Relaxed structures from a DFT study of interstitial H in amorphous In-Ga-Zn oxide (In:Ga:Zn = 1:3:6)

They can include metastable forms and reference structures, such as a clean host or a free molecule. Learned potentials proposed many of the starting structures, and made any amorphous part.

A periodic cell (Ga21In7O84Zn42), relaxed in r2SCAN:
154
Lattice="12.4841 0 0 0 12.4841 0 0 0 12.4841" pbc="T T T"
Ga 3.574 7.521 0.017
O 6.931 2.938 0.087
Zn 1.131 5.164 0.073
O 0.494 10.814 0.349
Zn 6.254 4.674 0.544
Zn 11.379 3.724 0.569
Zn 2.292 11.508 0.65
O 9.745 2.659 0.804
O 1.606 0.833 0.949
O 2.48 6.182 0.996
O 8.142 0.208 1.276
O 11.359 0.378 1.292
In 10.705 6.94 1.338
O 9.117 5.547 1.376
O 0.218 8.123 1.439
O 4.748 1.31 1.497
O 6.18 10.238 1.458
Zn 6.653 1.679 1.58
Zn 3.869 3.086 1.624
O 0.646 3.87 1.554
O 4.483 7.629 1.627
Ga 9.754 1.096 1.816
O 5.229 4.516 2.182
O 10.177 8.768 2.235
Ga 0.523 0.176 2.369
Zn 3.904 5.899 2.408
Zn 1.189 6.733 2.424
Ga 5.652 8.77 2.408
Zn 7.333 11.357 2.618
Zn 8.846 4.202 2.691
O 2.324 11.633 2.729
Zn 3.997 0.084 2.84
O 7.197 7.941 2.873
O 7.583 2.605 2.991
Ga 1.202 3.213 3.147
In 12.078 9.193 3.128
O 11.849 6.436 3.151
O 3.037 3.16 3.406
Ga 8.773 8.815 3.377
O 5.864 12.253 3.412
O 9.773 0.795 3.647
O 0.449 1.597 3.579
O 10.539 3.682 3.57
O 12.191 11.296 3.558
Zn 6.215 3.836 3.803
O 2.651 6.487 3.813
O 8.608 10.593 3.812
O 4.862 9.225 3.994
Ga 11.523 5.044 4.245
Zn 11.185 2.016 4.325
O 1.446 9.007 4.307
O 7.754 4.912 4.35
Zn 7.204 6.706 4.377
Zn 3.224 8.309 4.447
Zn 1.754 10.94 4.406
Zn 10.331 11.419 4.365
Zn 8.241 1.653 4.526
O 0.749 4.349 4.625
O 8.886 7.612 4.765
O 3.8 0.665 4.883
Ga 3.655 2.529 5.053
O 11.357 8.852 5.087
Ga 5.505 12.441 5.163
Ga 1.897 5.699 5.333
O 5.405 3.02 5.356
Ga 10.386 7.469 5.727
O 7.131 0.592 5.835
O 10.683 5.579 5.853
In 5.767 9.192 5.879
Zn 8.805 4.725 5.986
O 8.661 2.781 6.141
O 6.364 7.141 6.117
Zn 0.553 8.674 6.1
O 11.347 1.763 6.192
O 0.715 6.733 6.293
O 1.827 11.045 6.319
O 10.319 11.302 6.34
O 2.416 2.386 6.417
O 3.323 5.177 6.352
O 3.844 8.288 6.37
O 5.1 11.118 6.361
Zn 2.577 0.328 6.692
Zn 6.722 2.428 6.699
Zn 0.502 2.332 6.91
Zn 4.593 6.532 6.935
O 7.554 9.648 6.911
Zn 12.284 11.595 6.881
In 8.241 11.642 6.991
Ga 9.935 2.064 7.316
Zn 12.058 5.681 7.428
O 9.914 7.843 7.471
Zn 2.902 9.501 7.543
In 7.848 7.472 7.641
Zn 10.275 9.708 7.648
Zn 2.684 3.962 7.69
O 12.249 9.751 7.675
O 8.384 5.37 7.828
O 0.682 0.534 7.888
O 0.71 4.04 7.887
O 4.008 0.614 7.99
O 9.165 0.651 8.17
Ga 5.027 11.577 8.183
O 6.732 2.708 8.557
O 5.463 6.06 8.611
O 10.496 3.183 8.651
O 1.867 8.22 8.704
O 6.786 11.837 8.661
Zn 5.772 4.254 8.791
O 4.181 10.145 8.889
Ga 9.49 4.663 9.1
O 3.834 3.526 9.194
O 11.161 5.664 9.233
Ga 0.553 9.367 9.289
O 9.464 10.431 9.331
Ga 3.778 1.674 9.478
O 7.287 8.251 9.482
Zn 7.452 10.151 9.53
Ga 0.946 0.086 9.661
Zn 6.954 1.112 9.651
Zn 10.043 12.36 9.673
In 12.372 3.93 9.794
O 1.517 10.834 9.881
Zn 2.225 6.971 10.073
O 2.153 1.305 10.321
In 5.776 7.176 10.392
O 11.767 0.044 10.522
O 5.17 1.1 10.503
O 1.485 5.224 10.573
O 11.935 8.688 10.612
Zn 3.239 10.037 10.594
Zn 11.278 6.782 10.817
O 9.008 4.337 10.859
Zn 3.347 4.446 10.923
Zn 9.96 9.322 10.948
O 8.53 1.049 10.961
O 3.912 6.327 11.041
O 7.018 10.968 11.338
O 12.315 2.909 11.506
O 4.924 8.773 11.55
O 2.291 8.502 11.561
Ga 8.586 2.792 11.799
O 6.688 5.99 11.806
O 9.741 7.577 11.778
Zn 8.567 6.023 12.03
O 9.927 11.043 11.994
Ga 8.344 11.986 12.048
Zn 1.495 2.184 12.119
O 3.927 11.346 12.112
Zn 4.346 0.967 12.162
Ga 5.538 10.356 12.247
Ga 11.604 11.85 12.248
O 3.298 3.081 12.274
Zn 0.565 8.982 12.275
O 11.717 5.669 12.408

A periodic cell (Ga21HIn7O84Zn42, charge +1), relaxed in r2SCAN:
155
Lattice="12.4841 0 0 0 12.4841 0 0 0 12.4841" pbc="T T T"
O 6.885 2.978 0.041
Ga 3.612 7.534 0.07
Zn 1.134 5.143 0.17
O 0.443 10.839 0.357
Zn 11.34 3.736 0.536
Zn 6.223 4.713 0.547
O 9.665 2.754 0.814
Zn 2.256 11.479 0.83
O 2.487 6.187 1.045
O 1.544 0.818 1.114
O 11.187 0.452 1.207
O 8.072 0.238 1.26
In 10.732 6.963 1.34
O 9.12 5.618 1.386
O 0.24 8.144 1.415
O 4.757 1.273 1.514
Zn 6.622 1.739 1.542
O 6.124 10.298 1.499
O 0.617 3.797 1.55
Zn 3.866 3.036 1.688
O 4.473 7.636 1.703
Ga 9.612 1.196 1.82
O 5.217 4.503 2.19
O 10.198 8.798 2.208
Ga 0.235 0.322 2.31
Zn 1.228 6.803 2.449
Ga 5.67 8.786 2.416
Zn 3.909 5.893 2.454
Zn 7.318 11.388 2.622
Zn 8.833 4.26 2.679
O 2.651 11.339 2.726
O 7.224 7.946 2.836
Zn 4.146 12.441 2.84
O 7.6 2.621 2.964
In 12.098 9.245 3.069
Ga 1.177 3.208 3.174
O 11.889 6.502 3.169
Ga 8.788 8.828 3.337
O 3.007 3.162 3.443
O 12.127 11.356 3.403
O 5.961 12.341 3.528
O 9.721 0.845 3.646
O 0.321 1.638 3.611
O 10.515 3.791 3.595
Zn 6.223 3.848 3.802
O 2.671 6.546 3.848
O 8.604 10.597 3.776
O 4.935 9.227 4.031
Zn 11.064 2.127 4.339
O 7.749 4.939 4.344
Ga 11.551 5.115 4.264
O 1.489 9.134 4.286
Zn 1.644 11.129 4.3
Zn 10.284 11.442 4.278
Zn 7.235 6.739 4.359
Zn 3.249 8.408 4.412
Zn 8.124 1.626 4.53
O 0.754 4.368 4.64
O 8.903 7.668 4.77
O 3.782 0.669 4.963
O 11.386 8.924 5.044
Ga 3.655 2.538 5.081
Ga 1.958 5.682 5.334
Ga 5.469 12.443 5.258
O 5.412 3.037 5.357
Ga 10.423 7.535 5.697
O 7.091 0.629 5.926
O 10.713 5.654 5.869
Zn 0.618 8.586 5.935
In 5.822 9.182 5.89
Zn 8.816 4.785 5.973
O 8.646 2.83 6.122
O 6.469 7.139 6.149
O 1.194 11.587 6.08
O 11.331 1.801 6.212
O 3.389 5.122 6.324
O 0.786 6.724 6.299
O 10.264 11.409 6.277
O 2.402 2.444 6.446
O 3.927 8.184 6.361
O 5.055 11.072 6.412
Zn 11.945 12.391 6.607
Zn 2.464 0.408 6.692
Zn 6.708 2.493 6.728
Zn 4.761 6.387 6.839
O 7.59 9.673 6.905
Zn 0.489 2.507 6.967
H 0.593 10.551 7.11
In 8.204 11.676 7.05
Ga 9.869 2.145 7.341
Zn 12.082 5.768 7.47
O 10.067 7.987 7.456
O 0.051 9.79 7.548
Zn 10.428 9.863 7.528
In 7.986 7.579 7.642
Zn 2.725 3.998 7.733
O 8.457 5.477 7.814
O 0.751 4.159 7.945
Zn 3.334 8.819 7.992
O 3.832 0.482 8.077
O 0.528 0.787 8.052
O 9.174 0.692 8.173
Ga 4.957 11.518 8.227
O 6.743 2.733 8.591
O 10.508 3.262 8.62
O 5.367 6.025 8.659
O 6.728 11.842 8.677
O 1.83 8.022 8.816
Zn 5.716 4.228 8.881
Ga 9.514 4.74 9.108
O 4.305 10.033 9.072
O 9.484 10.466 9.236
O 3.798 3.468 9.255
O 11.198 5.704 9.263
Ga 0.65 9.351 9.287
Ga 3.703 1.614 9.533
O 7.29 8.263 9.475
Zn 7.435 10.166 9.55
Ga 0.898 0.114 9.709
Zn 6.895 1.119 9.679
Zn 10.023 12.395 9.684
In 12.373 3.929 9.834
O 1.556 10.856 9.801
Zn 2.195 6.872 10.264
In 5.78 7.175 10.403
O 5.13 1.067 10.521
O 2.151 1.216 10.485
O 11.727 12.472 10.546
O 11.951 8.735 10.551
O 1.496 5.127 10.689
Zn 3.191 10.13 10.709
Zn 11.309 6.815 10.838
O 9.023 4.376 10.852
Zn 9.943 9.333 10.862
O 8.505 1.069 10.96
Zn 3.365 4.386 11.012
O 3.934 6.283 11.133
O 6.977 10.972 11.343
O 12.26 2.846 11.51
O 2.307 8.51 11.599
O 4.96 8.731 11.643
O 9.765 7.611 11.747
Ga 8.546 2.836 11.769
O 6.71 6.005 11.809
Zn 8.582 6.07 12.035
O 9.849 11.011 11.969
Ga 8.298 12.003 12.044
Zn 4.268 0.959 12.181
Zn 1.432 2.161 12.227
O 3.879 11.344 12.164
O 3.266 3.01 12.348
Zn 0.562 9.019 12.254
Ga 5.507 10.367 12.272
Ga 11.512 11.808 12.252
O 11.729 5.678 12.423

A periodic cell (Ga21HIn7O84Zn42, charge +1), relaxed in HSE06:
155
Lattice="12.4841 0 0 0 12.4841 0 0 0 12.4841" pbc="T T T"
O 6.897 2.985 0.035
Ga 3.618 7.536 0.064
Zn 1.132 5.146 0.175
O 0.443 10.839 0.342
Zn 11.343 3.739 0.533
Zn 6.226 4.709 0.547
O 9.677 2.733 0.8
Zn 2.251 11.472 0.84
O 2.485 6.197 1.042
O 1.527 0.809 1.099
O 11.186 0.437 1.211
O 8.074 0.242 1.253
In 10.747 6.951 1.344
O 9.15 5.604 1.391
O 0.247 8.155 1.43
O 4.766 1.28 1.512
Zn 6.633 1.75 1.533
O 6.127 10.277 1.491
O 0.614 3.802 1.557
Zn 3.868 3.036 1.684
O 4.465 7.65 1.698
Ga 9.617 1.188 1.812
O 5.208 4.508 2.188
O 10.21 8.776 2.197
Ga 0.235 0.314 2.306
Zn 3.907 5.908 2.441
Ga 5.676 8.775 2.416
Zn 1.242 6.82 2.459
Zn 7.307 11.386 2.606
Zn 8.837 4.275 2.711
O 2.635 11.373 2.736
O 7.225 7.929 2.818
Zn 4.137 12.467 2.852
O 7.591 2.632 2.968
In 12.09 9.24 3.07
Ga 1.177 3.204 3.171
O 11.898 6.495 3.16
Ga 8.785 8.816 3.299
O 3.001 3.138 3.441
O 12.122 11.344 3.393
O 5.952 12.317 3.531
O 9.723 0.851 3.637
O 0.317 1.637 3.594
O 10.516 3.797 3.622
O 8.612 10.583 3.726
Zn 6.218 3.852 3.806
O 2.683 6.546 3.856
O 4.96 9.197 4.043
Zn 11.071 2.124 4.34
Ga 11.563 5.121 4.263
O 1.494 9.124 4.285
Zn 1.625 11.114 4.302
Zn 10.267 11.438 4.27
O 7.738 4.949 4.355
Zn 7.239 6.754 4.373
Zn 3.26 8.405 4.431
Zn 8.134 1.636 4.526
O 0.764 4.376 4.627
O 8.907 7.68 4.743
O 3.797 0.669 4.971
O 11.392 8.905 5.034
Ga 3.654 2.531 5.08
Ga 1.967 5.679 5.333
Ga 5.477 12.436 5.257
O 5.403 3.039 5.358
Ga 10.406 7.539 5.688
O 7.097 0.622 5.915
O 10.718 5.667 5.858
Zn 0.612 8.568 5.927
In 5.83 9.19 5.901
Zn 8.821 4.782 5.978
O 8.649 2.827 6.127
O 1.194 11.58 6.086
O 11.332 1.794 6.214
O 6.479 7.159 6.163
O 3.391 5.135 6.334
O 0.797 6.712 6.302
O 10.252 11.403 6.271
O 2.398 2.441 6.437
O 3.946 8.2 6.38
O 5.065 11.075 6.416
Zn 11.944 12.383 6.602
Zn 2.469 0.403 6.685
Zn 6.71 2.483 6.721
Zn 4.764 6.403 6.863
O 7.59 9.693 6.906
Zn 0.488 2.486 6.996
H 0.574 10.53 7.12
In 8.201 11.688 7.056
Ga 9.874 2.142 7.341
O 10.04 7.99 7.437
Zn 12.079 5.748 7.456
Zn 10.41 9.861 7.53
O 0.039 9.778 7.553
Zn 2.717 3.993 7.72
In 7.979 7.58 7.653
O 8.469 5.487 7.816
O 0.744 4.147 7.956
Zn 3.342 8.843 8.004
O 3.83 0.483 8.081
O 0.522 0.772 8.056
O 9.194 0.683 8.164
Ga 4.962 11.53 8.226
O 6.722 2.729 8.581
O 10.508 3.27 8.607
O 5.375 6.023 8.676
O 6.728 11.851 8.676
O 1.843 8.037 8.82
Zn 5.691 4.216 8.893
Ga 9.514 4.738 9.107
O 4.302 10.061 9.079
O 9.482 10.46 9.244
O 3.783 3.462 9.253
O 11.195 5.702 9.262
Ga 0.649 9.346 9.288
Ga 3.695 1.612 9.533
O 7.265 8.265 9.461
Zn 7.433 10.169 9.548
Ga 0.891 0.11 9.711
Zn 6.879 1.128 9.685
Zn 10.017 12.388 9.692
In 12.372 3.957 9.839
O 1.54 10.854 9.802
Zn 2.21 6.886 10.27
In 5.791 7.164 10.415
O 5.117 1.08 10.527
O 2.149 1.205 10.479
O 11.96 8.73 10.554
O 11.726 12.482 10.552
O 1.49 5.147 10.687
Zn 3.182 10.147 10.71
O 9.018 4.371 10.844
Zn 11.302 6.817 10.837
Zn 9.953 9.338 10.88
O 8.495 1.069 10.961
Zn 3.343 4.388 11.004
O 3.941 6.282 11.137
O 6.977 10.97 11.348
O 12.27 2.872 11.498
O 2.316 8.516 11.603
O 4.97 8.721 11.637
O 9.766 7.61 11.749
Ga 8.554 2.834 11.768
O 6.717 6.016 11.825
O 9.849 11.027 11.964
Ga 8.293 12.006 12.041
Zn 8.589 6.068 12.052
Zn 4.257 0.95 12.186
Zn 1.43 2.154 12.216
O 3.884 11.333 12.174
O 3.252 3.018 12.347
Zn 0.57 9.017 12.261
Ga 5.509 10.352 12.27
Ga 11.516 11.811 12.25
O 11.732 5.689 12.424

A periodic cell (Ga21HIn7O84Zn42, charge +1), relaxed in r2SCAN:
155
Lattice="12.4841 0 0 0 12.4841 0 0 0 12.4841" pbc="T T T"
O 6.906 2.948 0.038
Ga 3.61 7.504 0.041
Zn 1.143 5.15 0.084
O 0.462 10.797 0.399
Zn 11.333 3.76 0.494
Zn 6.255 4.689 0.527
Zn 2.271 11.519 0.671
O 9.708 2.69 0.79
O 1.547 0.847 0.907
O 2.509 6.143 1.006
O 8.103 0.233 1.259
O 11.299 0.422 1.294
In 10.738 6.949 1.32
O 9.179 5.534 1.35
O 0.259 8.119 1.424
O 6.188 10.233 1.443
O 4.746 1.337 1.5
Zn 6.642 1.71 1.546
O 0.61 3.858 1.531
Zn 3.886 3.116 1.63
O 4.477 7.626 1.663
Ga 9.695 1.136 1.814
O 5.253 4.534 2.178
O 10.217 8.777 2.194
Ga 0.474 0.235 2.323
Zn 3.913 5.898 2.449
Zn 1.217 6.735 2.398
Ga 5.689 8.754 2.389
Zn 7.314 11.371 2.593
Zn 8.889 4.193 2.661
O 2.357 11.683 2.679
Zn 4.02 0.11 2.846
O 7.239 7.91 2.803
O 7.597 2.612 2.963
Ga 1.199 3.234 3.116
O 11.89 6.421 3.134
In 12.122 9.232 3.069
Ga 8.793 8.822 3.306
O 3.028 3.269 3.401
O 12.14 11.33 3.444
O 5.86 12.239 3.427
O 9.742 0.801 3.645
O 0.451 1.628 3.579
O 10.555 3.667 3.596
Zn 6.275 3.885 3.778
O 2.639 6.541 3.821
O 8.591 10.585 3.757
O 4.924 9.196 3.993
Ga 11.502 5.064 4.237
Zn 11.159 1.967 4.317
O 7.831 4.929 4.318
Zn 7.266 6.717 4.336
O 1.492 9.136 4.335
Zn 1.646 11.089 4.319
Zn 10.3 11.389 4.294
Zn 3.237 8.39 4.431
Zn 8.212 1.665 4.519
O 0.735 4.333 4.706
O 8.91 7.674 4.743
O 3.88 0.817 4.877
Ga 3.721 2.689 5.046
O 11.379 8.929 5.019
Ga 5.509 12.451 5.173
O 5.46 3.176 5.382
Ga 1.904 5.795 5.354
Ga 10.428 7.539 5.672
O 7.117 0.633 5.848
O 10.707 5.642 5.838
In 5.828 9.194 5.856
Zn 8.839 4.762 5.975
O 8.7 2.804 6.12
O 6.457 7.131 6.1
Zn 0.563 8.816 6.072
O 1.43 11.623 6.072
O 11.47 1.842 6.218
Zn 0.525 2.955 6.307
O 3.336 5.175 6.311
O 0.723 6.853 6.269
O 3.939 8.201 6.35
O 5.051 11.104 6.336
O 10.256 11.333 6.28
O 2.426 2.505 6.378
Zn 2.597 0.507 6.529
Zn 6.757 2.481 6.704
Zn 12.132 11.763 6.725
Zn 4.748 6.402 6.822
O 7.567 9.675 6.925
In 8.23 11.684 7.007
Ga 9.972 2.107 7.287
O 9.996 7.896 7.437
Zn 12.057 5.884 7.463
In 7.931 7.51 7.628
O 12.304 9.839 7.636
Zn 2.703 4.033 7.733
Zn 10.322 9.771 7.655
O 0.729 4.21 7.824
O 8.426 5.401 7.816
Zn 3.257 8.907 7.92
O 3.879 0.549 7.998
O 9.241 0.674 8.139
O 0.346 0.515 8.163
H 12.293 1.313 8.184
Ga 4.962 11.551 8.154
O 6.746 2.704 8.57
O 10.541 3.21 8.63
O 5.425 6.027 8.613
O 6.733 11.862 8.623
Zn 5.766 4.23 8.822
O 1.789 8.088 8.779
O 4.285 10.08 8.999
Ga 9.513 4.681 9.094
O 3.82 3.49 9.202
O 11.169 5.706 9.231
Ga 0.552 9.384 9.247
O 9.445 10.462 9.32
Ga 3.714 1.637 9.473
O 7.287 8.255 9.456
Zn 7.412 10.166 9.498
Zn 6.89 1.101 9.669
In 12.395 3.961 9.736
Zn 10.02 12.391 9.7
Ga 0.898 0.02 9.881
O 1.548 10.802 9.904
Zn 2.186 6.917 10.204
O 2.115 1.289 10.366
In 5.791 7.167 10.381
O 5.111 1.073 10.495
O 1.515 5.152 10.596
O 11.931 8.727 10.585
O 11.701 12.47 10.648
Zn 3.241 10.05 10.679
O 9.024 4.336 10.842
Zn 11.285 6.82 10.809
O 8.513 1.035 10.941
Zn 3.39 4.418 10.944
Zn 9.924 9.326 10.929
O 3.938 6.302 11.069
O 6.973 10.99 11.302
O 12.271 2.925 11.445
O 2.304 8.476 11.592
O 4.936 8.749 11.579
Ga 8.568 2.792 11.766
O 6.713 5.997 11.795
O 9.743 7.584 11.762
Zn 8.588 6.025 12.022
Ga 8.303 11.979 12.044
Zn 1.438 2.24 12.131
O 9.847 10.978 12.064
O 3.909 11.346 12.133
Zn 4.29 1.012 12.167
Zn 0.564 8.989 12.248
Ga 5.527 10.358 12.244
O 3.286 3.056 12.29
Ga 11.51 11.775 12.346
O 11.748 5.698 12.382

A periodic cell (Ga21HIn7O84Zn42, charge +1), relaxed in HSE06:
155
Lattice="12.4841 0 0 0 12.4841 0 0 0 12.4841" pbc="T T T"
O 6.916 2.959 0.031
Ga 3.613 7.508 0.037
Zn 1.139 5.151 0.088
O 0.46 10.797 0.379
Zn 11.339 3.759 0.49
Zn 6.258 4.691 0.527
Zn 2.264 11.509 0.691
O 9.719 2.672 0.773
O 1.533 0.836 0.904
O 2.508 6.15 1.002
O 8.103 0.239 1.251
O 11.294 0.41 1.3
In 10.753 6.936 1.323
O 9.199 5.53 1.355
O 0.268 8.129 1.437
O 6.177 10.223 1.44
O 4.758 1.337 1.5
Zn 6.654 1.727 1.536
O 0.609 3.858 1.537
Zn 3.887 3.11 1.626
O 4.46 7.649 1.664
Ga 9.696 1.132 1.807
O 5.242 4.537 2.174
O 10.23 8.753 2.183
Ga 0.469 0.234 2.324
Zn 3.913 5.914 2.435
Zn 1.233 6.752 2.408
Ga 5.69 8.75 2.392
Zn 7.307 11.371 2.575
Zn 8.889 4.216 2.691
O 2.355 11.698 2.687
O 7.238 7.901 2.783
Zn 4.026 0.117 2.854
O 7.592 2.624 2.967
Ga 1.196 3.229 3.115
O 11.902 6.414 3.125
In 12.115 9.225 3.071
Ga 8.792 8.813 3.266
O 3.021 3.244 3.398
O 12.137 11.314 3.431
O 5.855 12.211 3.436
O 9.742 0.81 3.637
O 0.438 1.63 3.568
O 10.555 3.685 3.613
O 8.606 10.575 3.704
Zn 6.27 3.891 3.781
O 2.652 6.538 3.832
O 4.95 9.166 4.011
Ga 11.515 5.073 4.238
Zn 11.155 1.978 4.316
O 7.816 4.944 4.328
Zn 7.267 6.738 4.346
O 1.498 9.128 4.334
Zn 1.629 11.076 4.314
Zn 10.289 11.389 4.285
Zn 3.248 8.388 4.449
Zn 8.217 1.671 4.515
O 0.742 4.333 4.703
O 8.911 7.688 4.712
O 3.897 0.811 4.884
Ga 3.723 2.675 5.038
O 11.385 8.907 5.008
Ga 5.519 12.44 5.176
O 5.452 3.172 5.378
Ga 1.917 5.787 5.355
Ga 10.405 7.545 5.662
O 7.124 0.623 5.843
O 10.708 5.657 5.827
In 5.837 9.199 5.871
Zn 8.84 4.762 5.979
O 8.698 2.805 6.125
O 6.47 7.149 6.118
Zn 0.557 8.785 6.063
O 1.429 11.632 6.063
O 11.464 1.864 6.216
Zn 0.531 2.953 6.308
O 3.342 5.187 6.325
O 0.738 6.833 6.272
O 5.06 11.104 6.344
O 10.248 11.325 6.273
O 2.431 2.503 6.368
O 3.957 8.215 6.369
Zn 2.611 0.501 6.524
Zn 6.757 2.472 6.698
Zn 12.137 11.734 6.732
Zn 4.755 6.417 6.846
O 7.568 9.696 6.925
In 8.233 11.693 7.015
Ga 9.974 2.114 7.288
O 9.968 7.898 7.418
Zn 12.054 5.864 7.45
In 7.925 7.507 7.644
O 12.3 9.818 7.634
Zn 2.701 4.026 7.723
Zn 10.313 9.766 7.652
O 0.728 4.199 7.833
O 8.438 5.41 7.821
Zn 3.269 8.929 7.932
O 3.88 0.549 8.005
O 9.263 0.669 8.127
O 0.318 0.502 8.165
H 12.266 1.297 8.173
Ga 4.97 11.56 8.156
O 6.724 2.699 8.561
O 10.54 3.217 8.628
O 5.43 6.024 8.633
O 6.736 11.869 8.625
Zn 5.738 4.218 8.836
O 1.805 8.099 8.782
O 4.284 10.106 9.01
Ga 9.516 4.681 9.097
O 3.804 3.482 9.206
O 11.17 5.703 9.23
Ga 0.554 9.375 9.243
O 9.444 10.458 9.323
O 7.26 8.257 9.444
Ga 3.706 1.631 9.478
Zn 7.414 10.168 9.501
Zn 6.874 1.109 9.676
In 12.396 3.977 9.736
Zn 10.016 12.387 9.704
Ga 0.886 0.016 9.874
O 1.532 10.801 9.893
Zn 2.2 6.928 10.21
O 2.108 1.274 10.357
In 5.797 7.16 10.394
O 5.098 1.083 10.504
O 1.509 5.167 10.594
O 11.941 8.72 10.582
Zn 3.229 10.067 10.682
O 11.7 12.481 10.654
O 9.018 4.335 10.837
Zn 11.282 6.819 10.809
O 8.503 1.037 10.941
Zn 3.368 4.419 10.941
Zn 9.938 9.333 10.944
O 3.944 6.301 11.076
O 6.973 10.987 11.312
O 12.286 2.948 11.434
O 2.311 8.482 11.595
O 4.943 8.741 11.576
Ga 8.575 2.794 11.764
O 6.717 6.015 11.813
O 9.748 7.585 11.761
Zn 8.594 6.031 12.036
Ga 8.3 11.983 12.04
Zn 1.437 2.224 12.122
O 9.847 10.994 12.059
O 3.908 11.335 12.146
Zn 4.278 0.997 12.175
Ga 5.525 10.346 12.242
O 3.272 3.058 12.29
Zn 0.568 8.987 12.253
Ga 11.513 11.781 12.345
O 11.75 5.707 12.385

A periodic cell (Ga21HIn7O84Zn42, charge +1), relaxed in r2SCAN:
155
Lattice="12.4841 0 0 0 12.4841 0 0 0 12.4841" pbc="T T T"
O 6.9 2.985 0.051
Zn 1.119 5.166 0.149
Ga 3.61 7.525 0.077
O 0.435 10.844 0.331
Zn 11.348 3.725 0.511
Zn 6.199 4.708 0.545
O 9.669 2.765 0.815
Zn 2.234 11.473 0.792
O 2.488 6.174 1.04
O 11.181 0.475 1.189
O 1.559 0.805 1.154
O 8.09 0.229 1.26
In 10.714 6.958 1.311
O 9.091 5.623 1.38
O 0.241 8.145 1.405
O 4.806 1.197 1.5
Zn 6.647 1.738 1.53
O 0.627 3.802 1.525
O 5.962 10.409 1.554
Zn 3.884 2.939 1.748
O 4.503 7.595 1.696
Ga 9.615 1.215 1.834
O 5.212 4.469 2.193
O 10.194 8.791 2.18
Ga 0.199 0.361 2.31
Zn 1.214 6.793 2.429
Ga 5.62 8.809 2.428
Zn 3.893 5.858 2.459
Zn 4.451 12.033 2.535
O 2.833 11.131 2.603
Zn 7.425 11.354 2.6
Zn 8.849 4.251 2.667
O 7.199 8.021 2.848
O 7.625 2.596 2.967
O 11.87 6.487 3.14
In 12.084 9.21 3.08
Ga 1.166 3.255 3.171
Ga 8.812 8.818 3.345
O 12.162 11.346 3.365
O 2.997 3.247 3.47
O 6.065 12.299 3.531
O 9.75 0.83 3.648
O 0.308 1.689 3.583
O 10.505 3.763 3.623
Zn 6.247 3.83 3.789
O 2.65 6.56 3.837
O 8.665 10.586 3.787
O 4.873 9.248 4.036
Zn 1.709 11.086 4.122
O 7.755 4.934 4.331
Ga 11.521 5.119 4.258
Zn 7.227 6.734 4.319
Zn 10.337 11.441 4.332
Zn 11.079 2.108 4.408
Zn 3.192 8.413 4.431
O 1.438 9.146 4.35
Zn 8.17 1.619 4.541
O 0.735 4.402 4.647
O 8.919 7.609 4.725
O 3.896 0.84 4.811
H 3.075 0.328 4.953
O 11.339 8.944 5.037
Ga 3.636 2.762 5.156
Ga 5.523 12.44 5.225
Ga 1.901 5.754 5.34
O 5.435 3.06 5.373
Ga 10.413 7.537 5.706
O 1.443 11.916 5.77
O 7.101 0.634 5.936
O 10.716 5.655 5.873
In 5.771 9.182 5.887
Zn 8.831 4.766 5.957
O 8.69 2.807 6.124
O 6.434 7.129 6.102
Zn 0.545 8.791 6.073
O 11.364 1.68 6.246
O 3.351 5.066 6.263
O 0.76 6.827 6.303
O 10.276 11.392 6.308
O 3.9 8.161 6.364
O 4.988 11.113 6.366
O 2.423 2.438 6.501
Zn 6.754 2.504 6.733
Zn 12.174 11.982 6.677
Zn 4.733 6.358 6.801
Zn 0.468 2.463 6.934
O 7.533 9.667 6.882
Zn 2.358 0.449 7.049
In 8.227 11.647 7.048
Ga 9.917 2.078 7.336
Zn 12.095 5.794 7.459
O 9.987 7.957 7.451
In 7.925 7.541 7.621
Zn 10.407 9.821 7.605
O 12.39 9.931 7.582
Zn 2.689 4.021 7.771
O 8.428 5.438 7.8
O 0.724 4.135 7.919
Zn 3.257 8.819 7.973
O 3.916 0.531 8.117
O 0.616 0.686 8.068
O 9.115 0.693 8.2
Ga 4.964 11.504 8.205
O 6.745 2.747 8.592
O 10.513 3.225 8.623
O 5.346 6.028 8.622
O 6.724 11.815 8.672
O 1.759 8.064 8.822
Zn 5.719 4.239 8.877
O 4.27 10.03 9.03
Ga 9.507 4.708 9.08
O 11.185 5.692 9.24
Ga 0.554 9.417 9.223
O 3.793 3.498 9.277
O 9.439 10.462 9.269
O 7.251 8.248 9.452
Zn 6.933 1.113 9.639
Ga 3.753 1.651 9.582
Zn 7.418 10.145 9.56
Zn 10.014 12.386 9.675
Ga 0.91 0.099 9.784
In 12.361 3.93 9.824
O 1.534 10.843 9.864
Zn 2.157 6.907 10.263
In 5.753 7.163 10.388
O 5.195 1.12 10.546
O 2.187 1.214 10.512
O 11.709 0.008 10.552
O 11.927 8.742 10.556
O 1.492 5.136 10.668
Zn 3.174 10.104 10.69
O 9.034 4.364 10.837
Zn 11.286 6.822 10.806
Zn 9.934 9.327 10.885
O 8.512 1.067 10.964
Zn 3.354 4.394 11.052
O 3.913 6.292 11.119
O 6.991 10.94 11.372
O 12.293 2.838 11.502
O 2.31 8.503 11.616
O 9.739 7.592 11.739
O 4.966 8.726 11.65
Ga 8.549 2.836 11.764
O 6.69 5.962 11.766
Zn 8.561 6.045 12.017
O 9.844 11 11.989
Ga 8.304 12.006 12.036
O 3.878 11.36 12.115
Zn 4.277 0.962 12.169
Zn 0.551 9.022 12.234
Zn 1.454 2.171 12.271
Ga 5.487 10.372 12.256
Ga 11.497 11.807 12.253
O 3.296 2.997 12.384
O 11.713 5.673 12.395
